Relaxed structures from a DFT study of these cases:
- an O vacancy with 2 N in place of 2 O beside it near the interface of amorphous Al2O3 on amorphous InGaZnO4
- an O vacancy near the interface of amorphous Al2O3 on amorphous InGaZnO4

They can include metastable forms and reference structures, such as a clean host or a free molecule. Learned potentials proposed many of the starting structures, and made any amorphous part.

A periodic cell (Al52Ga20In20N2O155Zn20, charge +4), relaxed in HSE06:
269
Lattice="11 0 0 0 11 0 0 0 25.6374" pbc="T T T"
O 7.56 9.464 0.249
O 0.263 9.912 0.224
Ga 8.295 3.752 0.288
In 2.589 3.92 0.496
Zn 6.908 0.244 0.604
O 5.672 7.184 0.603
Zn 3.532 0.577 0.651
Ga 5.702 5.306 1.02
In 3.559 7.463 1.02
In 9.41 9.081 1.008
O 9.009 5.285 1.145
In 10.971 6.132 1.137
O 1.405 7.71 1.108
O 5.886 3.228 1.173
O 3.853 5.349 1.336
O 9.066 2.641 1.584
Zn 10.978 2.898 1.609
O 3.323 9.881 1.609
O 0.415 0.972 1.73
O 3.079 2.197 1.721
Zn 1.457 9.638 1.792
O 0.941 4.453 2.238
O 5.869 0.313 2.337
O 9.721 7.551 2.486
O 8.858 10.526 2.52
Ga 5.789 2.122 2.564
O 6.405 5.562 2.82
Zn 8.492 5.865 2.944
O 4.279 7.692 3.02
Ga 10.408 0.298 3.078
Zn 8.791 2.853 3.433
In 4.324 9.839 3.392
Ga 2.855 2.063 3.515
O 0.496 9.765 3.522
O 1.095 6.729 3.751
O 7.13 2.07 3.916
O 4.619 2.741 3.897
Zn 4.941 4.734 3.856
Ga 10.79 8.01 3.914
Ga 1.425 4.891 3.985
In 6.086 7.317 4.144
In 7.382 10.894 4.059
Zn 2.9 7.175 4.252
O 6.088 9.343 4.284
O 3.107 0.407 4.362
O 9.427 4.397 4.369
O 10.085 1.471 4.468
O 1.684 3.006 4.543
O 3.241 5.231 4.627
O 8.023 6.883 4.825
Zn 1.639 10.137 5.116
O 3.056 8.842 5.2
Ga 5.839 2.509 5.428
Zn 10.822 3.226 5.427
O 6.282 4.287 5.46
O 8.586 10.194 5.62
O 10.618 8.185 5.706
O 6.089 0.736 5.848
O 0.854 4.935 5.92
In 8.311 5.092 5.941
O 5.295 6.916 6.036
Zn 4.032 0.559 6.088
In 9.87 0.587 6.446
In 2.744 4.122 6.461
In 8.654 8.254 6.482
O 4.23 2.528 6.625
Zn 0.324 6.621 6.68
O 0.766 10.732 6.723
In 3.897 8.062 6.992
O 10.004 2.649 7.14
Zn 5.676 5.306 7.081
O 9.431 6.331 7.295
O 4.371 10.17 7.349
O 1.733 7.699 7.647
In 6.527 10.716 7.661
O 7.428 4.532 7.811
O 3.894 5.36 7.847
O 7.147 8.715 7.834
Ga 0.869 9.349 7.924
O 8.454 0.58 8.046
O 2.149 2.982 8.082
In 8.014 2.628 8.536
O 5.998 1.892 8.646
Ga 4.071 2.365 8.555
O 10.156 9.216 8.663
In 0.306 3.083 8.899
Zn 8.648 5.617 8.972
O 4.27 8.157 9.105
Ga 4.012 10.077 9.221
O 2.021 9.681 9.385
O 3.531 0.861 9.457
O 9.462 3.871 9.711
Ga 4.167 5.357 9.668
Zn 2.243 7.685 9.71
In 6.436 8.06 9.747
O 10.993 1.24 9.79
O 5.87 10.261 9.793
In 9.408 10.967 9.869
O 5.901 5.921 9.972
Zn 1.718 0.458 10.112
O 4.08 3.535 10.074
O 8.376 7.15 10.085
Ga 9.926 8.082 10.158
O 0.415 7.047 10.373
Zn 6.123 1.173 10.491
O 8.107 1.505 10.512
O 1.242 3.872 10.816
O 3.179 6.357 10.93
O 9.893 9.544 11.337
Ga 2.82 2.996 11.351
In 9.281 2.825 11.593
Zn 6.489 5.146 11.583
In 0.676 5.598 11.73
O 2.118 1.355 11.769
O 5.919 8.314 11.873
O 3.455 9.304 11.957
Ga 4.285 7.46 12.074
O 5.332 1.292 12.207
Zn 5.021 10.389 12.422
O 7.555 3.839 12.454
O 10.06 4.547 12.815
O 10.059 1.344 12.895
O 3.658 3.501 12.907
O 5.397 5.892 12.974
Ga 0.94 1.194 13.122
Ga 9.901 9.009 13.132
O 8.521 7.854 13.168
O 0.612 8.144 13.406
Ga 2.298 9.106 13.384
Ga 6.87 8.415 13.54
Ga 5.054 2.447 13.582
Zn 3.437 5.259 13.559
O 3.225 7.27 13.586
Al 8.485 4.516 13.768
O 1.166 5.428 13.773
O 6.366 10.148 13.867
O 1.492 10.71 14.009
O 1.018 2.565 14.301
Al 0.089 4.033 14.331
Al 5.917 5.832 14.707
O 7.763 5.764 14.738
Al 0.774 6.931 14.731
O 9.668 10.01 14.661
In 9.419 1.066 14.937
O 9.343 3.434 14.893
N 5.871 3.818 14.923
O 5.859 7.642 15.047
O 4.939 1.213 15.068
O 3.176 9.233 15.092
O 4.224 5.736 15.428
Al 3.719 7.545 15.434
Al 6.127 10.912 15.42
O 10.276 7.195 15.61
Al 2.07 10.443 15.763
O 2.998 3.453 15.862
O 2.058 6.777 15.875
O 7.678 0.557 16.032
Al 1.361 2.555 16.148
N 5.806 3.547 16.132
O 0.501 4.248 16.102
Al 8.63 6.563 16.134
Al 9.946 8.952 16.095
Al 2.678 5.117 16.243
O 2.433 1.104 16.278
Al 4.159 2.211 16.32
O 8.266 8.325 16.364
O 0.579 9.651 16.411
O 10.604 1.825 16.536
O 5.569 9.744 16.635
Al 9.75 3.503 16.769
Al 6.538 8.178 16.817
O 8.954 5.098 17.076
O 6.829 6.329 17.202
O 8.005 2.843 17.297
O 4.023 7.7 17.313
Al 7.232 4.454 17.447
Al 7.796 1.163 17.744
O 2.788 10.19 17.654
Al 4.306 9.361 17.834
O 4.247 1.851 18.001
O 2.554 5.216 17.966
O 1.53 2.594 18.075
Al 1.032 9.556 18.137
Al 2.595 1.036 18.305
Al 2.793 6.911 18.393
O 10.274 3.476 18.539
O 10.228 9.081 18.532
O 6.433 0.472 18.616
O 9.285 0.759 18.649
O 1.402 7.922 18.59
O 6.652 8.455 18.616
Al 10.85 1.77 18.673
Al 1.14 4.308 18.707
O 0.901 0.217 18.811
O 0.082 5.72 18.858
Al 7.186 6.76 19.07
O 7.409 4.752 19.213
Al 9.411 5.03 19.209
O 8.927 6.824 19.241
Al 10.687 7.408 19.259
Al 5.112 1.461 19.533
O 4.546 9.353 19.624
Al 9.47 10.279 19.616
Al 6.37 9.928 19.789
O 3.305 0.844 19.992
O 3.48 6.744 20
O 5.956 6.375 20.304
O 0.446 1.911 20.442
O 5.989 2.788 20.447
O 1.85 4.252 20.387
O 7.993 10.115 20.458
Al 0.971 0.198 20.734
Al 6.148 4.615 20.759
Al 4.873 7.745 20.751
O 2 9.717 20.8
O 5.604 0.333 20.897
O 9.733 4.723 20.933
O 0.072 7.45 20.987
Al 3.715 10.358 21.005
Al 2.949 5.471 21.095
O 10.418 10.405 21.057
O 6.22 8.764 21.427
Al 1.277 2.99 21.503
O 4.375 4.556 21.639
Al 6.613 1.664 21.816
Al 0.04 5.774 21.809
Al 1.617 8.164 21.753
O 3.63 8.362 21.972
Al 7.598 9.618 22.113
O 8.267 2.36 22.248
O 1.82 6.31 22.16
O 7.173 4.857 22.279
Al 8.861 4.208 22.395
O 0.999 0.461 22.526
O 2.666 2.472 22.531
O 0.404 3.985 22.635
O 3.854 10.942 22.767
Al 4.142 3.353 22.917
Al 10.59 10.245 22.854
O 7.019 0.11 23
O 9.059 9.081 22.976
O 5.598 2.365 23.125
O 9.777 5.93 23.092
Al 2.46 0.86 23.306
O 0.747 8.859 23.253
O 5.03 6.507 23.521
Al 4.151 7.979 23.602
Al 6.566 5.784 23.67
Al 9.279 7.464 23.744
Al 5.359 10.875 23.709
Al 8.699 1.721 23.855
O 9.998 0.538 24.175
O 9.308 3.548 24.219
O 7.581 7.171 24.182
O 5.376 9.167 24.228
Al 0.093 3.938 24.332
O 4.073 3.475 24.693
O 2.834 8.072 24.745
O 2.131 0.55 24.964
Al 5.724 2.646 25.008
Al 1.04 8.399 24.982
O 6.689 4.63 25.077
O 5.192 0.822 25.226
O 7.498 1.96 25.161
O 1.016 5.118 25.241
O 10.274 7.654 25.212
Al 6.55 8.231 25.169
O 0.581 2.581 25.346
Al 0.426 0.749 25.484

A periodic cell (Al52Ga20In20N2O155Zn20, charge +3, net moment 1 μB), relaxed in HSE06:
269
Lattice="11 0 0 0 11 0 0 0 25.6374" pbc="T T T"
O 7.562 9.476 0.227
O 0.25 9.917 0.233
Ga 8.295 3.774 0.299
In 2.596 3.949 0.51
Zn 6.897 0.242 0.644
O 5.684 7.208 0.627
Zn 3.523 0.554 0.661
Ga 5.686 5.325 1.046
In 3.571 7.531 1.047
In 9.398 9.081 1.028
In 10.974 6.141 1.148
O 1.391 7.721 1.115
O 5.83 3.232 1.173
O 9.009 5.311 1.151
O 3.838 5.401 1.324
O 9.079 2.666 1.577
Zn 10.988 2.899 1.61
O 3.327 9.842 1.609
O 0.411 0.97 1.731
O 3.091 2.209 1.698
Zn 1.453 9.652 1.808
O 0.95 4.46 2.217
O 5.8 0.297 2.332
O 9.702 7.56 2.517
O 8.81 10.569 2.482
Ga 5.712 2.111 2.558
O 6.396 5.57 2.84
Zn 8.48 5.867 2.957
O 4.3 7.729 3.05
Ga 10.376 0.297 3.065
Zn 8.756 2.856 3.43
Ga 2.809 2.02 3.49
O 0.44 9.752 3.509
In 4.291 9.902 3.466
O 1.083 6.715 3.746
O 7.086 2.08 3.828
O 4.571 2.691 3.944
Zn 4.981 4.693 3.912
Ga 10.785 8.004 3.948
Ga 1.423 4.88 3.977
In 7.39 10.928 4.105
O 2.968 0.376 4.247
Zn 2.908 7.138 4.241
In 6.072 7.356 4.171
O 9.407 4.396 4.368
O 6.063 9.395 4.384
O 10.073 1.462 4.46
O 1.648 3.011 4.491
O 3.245 5.202 4.619
O 7.994 6.874 4.85
Zn 1.652 10.157 5.039
O 3.007 8.809 5.169
Zn 10.83 3.21 5.437
Ga 5.762 2.417 5.471
O 6.234 4.229 5.477
O 8.745 10.092 5.502
O 10.673 8.181 5.756
O 0.862 4.922 5.93
In 8.261 5.05 5.938
O 6.561 0.872 5.955
O 5.248 6.908 6.058
In 9.856 0.549 6.422
In 2.756 4.069 6.434
In 8.661 8.23 6.492
Zn 0.329 6.587 6.697
O 4.288 2.527 6.763
O 0.916 10.777 6.767
In 3.921 8.201 6.937
O 9.899 2.6 7.083
Zn 5.64 5.288 7.083
Zn 2.77 0.862 7.153
O 9.41 6.311 7.277
O 4.208 10.335 7.33
O 1.806 2.578 7.534
O 1.767 7.679 7.646
In 6.47 10.732 7.639
O 7.403 4.485 7.812
O 7.105 8.737 7.802
O 3.864 5.183 7.891
Ga 0.878 9.291 7.902
O 8.53 0.449 8.083
In 8.154 2.57 8.458
Ga 4.495 2.388 8.623
O 6.209 1.784 8.732
O 10.207 9.151 8.685
In 0.336 3.03 8.848
Zn 8.648 5.571 8.957
O 4.27 8.175 9.048
O 3.438 0.968 9.238
Ga 3.993 10.09 9.214
O 2.038 9.709 9.375
O 9.521 3.838 9.609
Ga 4.194 5.336 9.691
Zn 2.268 7.673 9.676
In 6.429 8.066 9.722
O 0.019 1.224 9.817
O 5.815 10.269 9.785
O 5.911 5.971 9.909
In 9.471 10.9 9.89
O 4.303 3.495 10.095
O 8.375 7.121 10.069
Zn 1.714 0.426 10.181
Ga 9.958 8.002 10.191
O 1.619 3.905 10.415
O 0.468 7.003 10.357
Zn 6.336 1.057 10.599
O 8.22 1.46 10.551
O 3.162 6.333 10.904
Ga 2.967 2.933 11.305
O 9.83 9.461 11.368
In 9.331 2.83 11.593
Zn 6.617 5.318 11.571
In 0.94 5.473 11.602
O 2.14 1.369 11.77
O 5.923 8.382 11.88
O 3.437 9.27 11.903
Ga 4.296 7.413 12.093
O 5.335 1.184 12.19
O 7.724 3.994 12.345
Zn 5.057 10.273 12.413
O 10.556 4.173 12.454
O 5.375 5.987 12.842
O 10.049 1.238 12.939
O 3.745 3.426 12.908
Ga 0.932 1.205 13.124
Ga 9.847 8.981 13.193
O 8.472 7.812 13.314
O 0.6 8.212 13.363
Ga 2.307 9.111 13.354
Ga 5.124 2.332 13.579
Zn 3.76 5.194 13.614
O 3.199 7.274 13.602
Ga 6.783 8.307 13.619
O 1.141 5.477 13.745
O 6.302 10.078 13.957
O 1.514 10.718 13.977
Al 7.881 4.233 14.061
Al 0.084 4.042 14.174
O 1.017 2.564 14.299
Al 0.807 6.979 14.63
N 6.292 3.491 14.672
O 9.368 3.599 14.803
O 9.637 9.954 14.755
O 7.6 5.764 14.861
In 9.444 1.004 14.95
O 3.196 9.264 15.077
O 4.915 1.276 15.171
O 5.781 7.645 15.195
Al 3.664 7.559 15.436
O 4.124 5.733 15.499
Al 6.082 10.937 15.466
Al 5.898 5.841 15.553
O 10.332 7.235 15.561
Al 2.061 10.457 15.723
O 2.975 3.475 15.839
O 1.995 6.846 15.879
O 7.666 0.569 16.034
N 5.897 3.788 15.957
O 0.55 4.298 16.043
Al 8.758 6.561 15.953
Al 1.369 2.558 16.103
Al 2.42 5.113 16.185
Al 9.97 8.939 16.217
O 2.288 1.073 16.317
Al 4.392 2.574 16.323
O 8.271 8.218 16.42
O 0.612 9.645 16.405
O 10.571 1.894 16.502
Al 9.786 3.575 16.713
O 5.585 9.782 16.715
Al 6.549 8.232 16.862
O 8.939 5.173 17.045
O 8.067 2.865 17.278
O 6.565 6.239 17.254
O 3.975 7.722 17.322
Al 7.281 4.435 17.441
Al 7.817 1.192 17.726
O 2.803 10.215 17.67
Al 4.282 9.363 17.846
O 4.299 2.006 17.947
O 2.482 5.234 17.928
O 1.514 2.627 18.064
Al 1.074 9.595 18.117
Al 2.623 1.098 18.19
Al 2.751 6.914 18.369
O 10.184 9.093 18.431
O 10.281 3.526 18.509
O 6.452 0.521 18.612
O 9.296 0.781 18.632
Al 10.86 1.802 18.648
O 1.383 7.963 18.621
O 6.66 8.435 18.644
Al 1.121 4.325 18.718
O 0.888 0.232 18.809
O 0.068 5.754 18.874
Al 7.162 6.737 19.103
O 7.432 4.767 19.206
Al 9.408 5.057 19.228
O 8.904 6.844 19.276
Al 10.671 7.438 19.262
Al 5.127 1.522 19.485
O 4.55 9.368 19.63
Al 9.47 10.293 19.58
Al 6.365 9.948 19.787
O 3.35 0.91 19.886
O 3.47 6.739 19.968
O 5.942 6.374 20.342
O 0.427 1.931 20.43
O 1.84 4.261 20.389
O 7.995 10.134 20.443
O 6 2.816 20.45
Al 0.956 0.214 20.709
Al 4.846 7.76 20.748
Al 6.125 4.624 20.802
O 2.05 9.778 20.816
O 5.584 0.363 20.869
O 9.733 4.73 20.94
Al 3.748 10.474 20.945
O 0.072 7.491 20.987
O 10.427 10.374 21.022
Al 2.936 5.487 21.087
O 6.206 8.785 21.417
Al 1.261 2.998 21.503
O 4.357 4.566 21.645
Al 6.602 1.675 21.823
Al 0.031 5.801 21.809
Al 1.641 8.191 21.756
O 3.604 8.284 21.989
Al 7.591 9.628 22.1
O 1.798 6.312 22.151
O 8.261 2.364 22.259
O 7.172 4.861 22.3
Al 8.865 4.217 22.407
O 0.972 0.486 22.507
O 2.658 2.467 22.518
O 0.388 3.986 22.639
O 3.851 10.954 22.738
Al 10.583 10.252 22.838
Al 4.125 3.36 22.924
O 6.989 0.111 22.978
O 9.053 9.091 22.96
O 5.589 2.386 23.124
O 9.764 5.951 23.083
Al 2.443 0.852 23.296
O 0.751 8.881 23.254
O 5.026 6.479 23.573
Al 4.136 7.944 23.618
Al 6.57 5.782 23.701
Al 9.271 7.481 23.746
Al 5.343 10.861 23.709
Al 8.695 1.737 23.874
O 9.986 0.539 24.167
O 9.302 3.561 24.225
O 7.575 7.186 24.179
O 5.357 9.154 24.221
Al 0.095 3.931 24.339
O 4.059 3.482 24.691
O 2.821 8.074 24.753
O 2.124 0.53 24.953
Al 5.705 2.639 25.02
Al 1.032 8.412 24.992
O 6.7 4.645 25.111
O 5.178 0.815 25.216
O 7.484 1.966 25.17
O 1.007 5.118 25.239
O 10.265 7.667 25.212
Al 6.543 8.24 25.172
O 0.572 2.568 25.338
Al 0.42 0.744 25.485

A periodic cell (Al52Ga20In20N2O155Zn20, charge +2), relaxed in HSE06:
269
Lattice="11 0 0 0 11 0 0 0 25.6374" pbc="T T T"
O 7.566 9.466 0.22
O 0.251 9.906 0.225
Ga 8.293 3.761 0.299
In 2.585 3.957 0.487
O 5.678 7.196 0.622
Zn 6.908 0.233 0.651
Zn 3.525 0.56 0.661
In 9.396 9.075 1.042
Ga 5.679 5.317 1.058
O 8.976 5.336 1.071
In 10.95 6.135 1.145
In 3.566 7.525 1.056
O 1.383 7.712 1.114
O 5.839 3.235 1.169
O 3.828 5.402 1.294
O 3.047 2.219 1.647
O 9.07 2.694 1.615
Zn 10.982 2.891 1.602
O 3.328 9.829 1.587
O 0.384 0.96 1.716
Zn 1.449 9.648 1.813
O 0.91 4.473 2.204
O 5.825 0.303 2.341
O 9.65 7.544 2.525
O 8.796 10.571 2.483
Ga 5.811 2.127 2.567
O 6.371 5.587 2.857
Zn 8.435 5.813 2.912
Ga 10.36 0.304 3.072
O 4.275 7.723 3.074
Ga 2.843 2.034 3.445
Zn 8.851 2.876 3.517
O 0.407 9.74 3.493
In 4.264 9.899 3.459
O 1.047 6.725 3.74
O 7.15 2.088 3.841
O 4.6 2.688 3.885
Zn 4.988 4.692 3.961
Ga 1.352 4.882 3.975
Ga 10.736 7.998 3.954
In 7.358 10.92 4.111
O 2.916 0.369 4.16
O 9.287 4.571 4.267
Zn 2.861 7.148 4.262
In 5.989 7.348 4.283
O 1.675 3.021 4.431
O 6.004 9.404 4.431
O 10.126 1.474 4.479
O 3.215 5.212 4.576
O 7.869 6.938 5.008
Zn 1.605 10.197 5.027
O 2.96 8.844 5.159
Ga 5.713 2.418 5.491
O 8.723 10.086 5.492
O 6.139 4.236 5.56
Zn 0.139 2.996 5.715
O 10.628 8.168 5.759
O 6.572 0.891 5.948
O 0.864 4.923 5.909
In 8.208 5.046 5.931
O 5.073 6.867 6.161
In 9.765 0.55 6.442
In 2.816 4.065 6.364
In 8.623 8.257 6.544
O 4.14 2.335 6.603
Zn 0.269 6.566 6.685
O 0.841 10.776 6.75
In 3.863 8.308 6.95
Zn 2.749 0.942 7.126
O 9.789 2.577 7.075
O 1.543 2.599 7.294
O 9.379 6.354 7.34
Zn 5.629 5.398 7.384
O 4.166 10.394 7.355
O 1.728 7.691 7.632
In 6.362 10.845 7.679
O 7.459 4.447 7.796
O 7.067 8.852 7.852
Ga 0.818 9.304 7.894
O 8.45 0.442 8.137
O 3.979 4.513 8.056
In 8.126 2.577 8.474
Ga 4.414 2.709 8.546
O 6.1 1.9 8.649
O 10.139 9.117 8.681
In 0.344 3.048 8.895
Zn 8.6 5.553 8.964
O 4.164 8.308 9.085
O 3.327 1.178 9.167
Ga 3.878 10.225 9.238
O 5.906 6.117 9.307
O 1.959 9.775 9.349
O 9.532 3.86 9.622
Zn 2.269 7.596 9.595
In 6.28 8.149 9.647
O 10.924 1.231 9.807
O 5.678 10.396 9.863
In 9.362 10.928 9.944
Zn 1.636 0.489 10.142
O 8.347 7.039 10.238
Ga 9.966 7.961 10.162
O 1.748 3.839 10.336
Ga 4.664 5.26 10.319
O 4.545 3.408 10.369
O 0.462 6.955 10.365
Zn 6.156 1.318 10.55
O 8.114 1.549 10.572
O 3.145 6.323 10.859
Ga 3.026 2.86 11.333
O 9.773 9.426 11.337
In 9.264 2.901 11.606
In 1.079 5.401 11.577
O 2.134 1.319 11.768
Zn 7.525 6.221 11.908
O 5.908 8.393 11.911
O 3.413 9.344 11.854
O 5.416 5.862 12.044
Ga 4.211 7.499 11.989
O 5.369 1.21 12.263
Zn 5.088 10.312 12.312
O 10.817 3.902 12.351
O 7.953 4.369 12.406
O 10.005 1.209 12.934
O 3.682 3.374 12.988
Ga 0.898 1.207 13.098
O 8.34 7.745 13.131
Ga 9.822 8.915 13.127
Ga 2.31 9.126 13.338
O 0.572 8.21 13.368
O 3.276 7.35 13.536
Zn 4.54 4.988 13.558
Ga 5.093 2.316 13.67
O 0.951 5.513 13.707
Ga 6.737 8.409 13.709
O 6.292 10.147 13.979
O 1.464 10.704 13.968
Al 0.092 3.988 14.134
Al 7.838 4.271 14.137
O 1.026 2.512 14.325
N 6.117 3.748 14.591
Al 0.738 6.964 14.632
O 9.556 9.881 14.661
O 9.364 3.589 14.794
In 9.467 0.965 14.942
O 7.616 5.823 14.933
O 3.17 9.269 15.081
O 5.783 7.634 15.182
O 5.008 1.336 15.28
O 4.147 5.755 15.362
Al 3.667 7.552 15.353
Al 6.102 10.955 15.523
O 10.278 7.22 15.585
Al 5.905 5.799 15.723
Al 2.019 10.443 15.71
O 2.002 6.83 15.8
O 3.032 3.447 15.858
O 0.579 4.259 16.029
O 7.726 0.482 16.069
Al 1.424 2.533 16.099
N 5.928 3.93 16.136
Al 2.468 5.099 16.087
Al 8.717 6.55 16.106
Al 9.937 8.935 16.144
O 2.292 1.029 16.325
Al 4.515 2.691 16.403
O 8.266 8.268 16.427
O 0.544 9.664 16.403
O 10.601 1.843 16.496
Al 9.839 3.527 16.697
O 5.574 9.771 16.732
Al 6.556 8.249 16.906
O 8.945 5.099 17.093
O 8.169 2.765 17.284
O 6.65 6.362 17.297
O 3.993 7.687 17.285
Al 7.312 4.271 17.456
O 2.777 10.169 17.671
Al 7.87 1.12 17.751
Al 4.256 9.33 17.84
O 2.504 5.223 17.853
O 4.315 2.002 17.974
O 1.545 2.598 18.061
Al 1.046 9.574 18.119
Al 2.644 1.069 18.177
Al 2.766 6.887 18.335
O 10.328 3.497 18.503
O 10.208 9.068 18.506
O 6.474 0.501 18.623
O 1.396 7.933 18.582
O 9.333 0.739 18.67
Al 10.891 1.771 18.651
Al 1.158 4.307 18.672
O 6.704 8.461 18.684
O 0.904 0.21 18.822
O 0.096 5.729 18.861
Al 7.177 6.729 19.095
O 7.412 4.716 19.195
Al 9.435 5.02 19.197
O 8.923 6.802 19.238
Al 10.694 7.412 19.255
Al 5.135 1.494 19.494
O 4.554 9.339 19.625
Al 9.481 10.26 19.626
Al 6.376 9.935 19.803
O 3.362 0.868 19.882
O 3.485 6.717 19.941
O 5.96 6.361 20.333
O 0.445 1.91 20.438
O 1.867 4.245 20.355
O 6.005 2.787 20.457
O 7.999 10.137 20.481
Al 0.966 0.194 20.72
Al 4.858 7.742 20.743
Al 6.138 4.602 20.781
O 2.05 9.75 20.821
O 5.588 0.337 20.876
O 9.732 4.713 20.925
Al 3.75 10.438 20.95
O 0.079 7.466 20.981
Al 2.949 5.473 21.065
O 10.439 10.36 21.056
O 6.208 8.768 21.432
Al 1.283 2.995 21.483
O 4.368 4.551 21.627
Al 6.607 1.652 21.827
Al 0.037 5.78 21.801
Al 1.641 8.171 21.758
O 3.611 8.267 21.981
O 1.811 6.293 22.133
Al 7.589 9.611 22.125
O 8.264 2.342 22.251
O 7.175 4.847 22.287
Al 8.861 4.199 22.392
O 0.987 0.462 22.518
O 2.672 2.455 22.503
O 0.409 3.984 22.621
O 3.856 10.937 22.743
Al 4.136 3.351 22.912
Al 10.591 10.235 22.858
O 6.987 0.097 22.994
O 9.054 9.073 22.974
O 5.597 2.375 23.124
O 9.77 5.938 23.074
Al 2.454 0.846 23.298
O 0.752 8.854 23.256
O 5.025 6.464 23.55
Al 4.138 7.929 23.616
Al 6.566 5.763 23.692
Al 5.343 10.849 23.723
Al 9.271 7.46 23.754
Al 8.701 1.73 23.87
O 9.986 0.527 24.165
O 9.303 3.548 24.201
O 7.571 7.167 24.174
O 5.358 9.139 24.224
Al 0.09 3.927 24.322
O 4.058 3.475 24.676
O 2.822 8.055 24.75
O 2.126 0.526 24.953
Al 5.711 2.648 25.017
Al 1.032 8.396 24.997
O 6.681 4.62 25.09
O 5.186 0.814 25.221
O 7.497 1.96 25.174
O 0.996 5.118 25.223
O 10.262 7.659 25.216
Al 6.547 8.225 25.174
O 0.559 2.562 25.321
Al 0.42 0.737 25.484
